Relaxed crystal structures

LiInSe2 (I-42d), relaxed in HSEsol:
{"group": "I-42d", "cell": {"a": 5.932, "c": 11.604}, "sites": [["Li", "4a", 0, 0, 0], ["In", "4b", 0, 0, 0.5], ["Se", "8d", 0.2434, 0.25, 0.125]]}

CsTaN2 (I-42d), relaxed in HSEsol:
{"group": "I-42d", "cell": {"a": 6.136, "c": 8.752}, "sites": [["Ta", "4a", 0, 0, 0], ["Cs", "4b", 0, 0, 0.5], ["N", "8d", 0.0594, 0.25, 0.125]]}

BaTiN2 (I-42d), relaxed in HSEsol:
{"group": "I-42d", "cell": {"a": 5.724, "c": 8.034}, "sites": [["Ti", "4a", 0, 0, 0], ["Ba", "4b", 0, 0, 0.5], ["N", "8d", 0.131, 0.25, 0.125]]}

LaGaN2 (I-42d), relaxed in HSEsol:
{"group": "I-42d", "cell": {"a": 5.646, "c": 7.062}, "sites": [["Ga", "4a", 0, 0, 0], ["La", "4b", 0, 0, 0.5], ["N", "8d", 0.1823, 0.25, 0.125]]}

KInSe2 (I-42d), relaxed in HSEsol:
{"group": "I-42d", "cell": {"a": 7.467, "c": 9.16}, "sites": [["In", "4a", 0, 0, 0], ["K", "4b", 0, 0, 0.5], ["Se", "8d", 0.1796, 0.25, 0.125]]}

BaZnSe2 (I-42d), relaxed in HSEsol:
{"group": "I-42d", "cell": {"a": 7.373, "c": 8.029}, "sites": [["Zn", "4a", 0, 0, 0], ["Ba", "4b", 0, 0, 0.5], ["Se", "8d", 0.17, 0.25, 0.125]]}

BaMgTe2 (I-42d), relaxed in HSEsol:
{"group": "I-42d", "cell": {"a": 8.077, "c": 8.828}, "sites": [["Mg", "4a", 0, 0, 0], ["Ba", "4b", 0, 0, 0.5], ["Te", "8d", 0.1885, 0.25, 0.125]]}

CsScTe2 (I-42d), relaxed in HSEsol:
{"group": "I-42d", "cell": {"a": 8.379, "c": 10.007}, "sites": [["Sc", "4a", 0, 0, 0], ["Cs", "4b", 0, 0, 0.5], ["Te", "8d", 0.1531, 0.25, 0.125]]}

CuScS2 (I-42d), relaxed in HSEsol:
{"group": "I-42d", "cell": {"a": 5.394, "c": 11.317}, "sites": [["Sc", "4a", 0, 0, 0], ["Cu", "4b", 0, 0, 0.5], ["S", "8d", 0.2683, 0.25, 0.125]]}

CaTiN2 (I-42d), relaxed in HSEsol:
{"group": "I-42d", "cell": {"a": 5.341, "c": 7.796}, "sites": [["Ti", "4a", 0, 0, 0], ["Ca", "4b", 0, 0, 0.5], ["N", "8d", 0.177, 0.25, 0.125]]}

KInS2 (I-42d), relaxed in HSEsol:
{"group": "I-42d", "cell": {"a": 7.13, "c": 8.868}, "sites": [["In", "4a", 0, 0, 0], ["K", "4b", 0, 0, 0.5], ["S", "8d", 0.1765, 0.25, 0.125]]}

BaTiN2 (I-42d), relaxed in r2SCAN:
{"group": "I-42d", "cell": {"a": 5.784, "c": 8.152}, "sites": [["Ti", "4a", 0, 0, 0], ["Ba", "4b", 0, 0, 0.5], ["N", "8d", 0.1298, 0.25, 0.125]]}
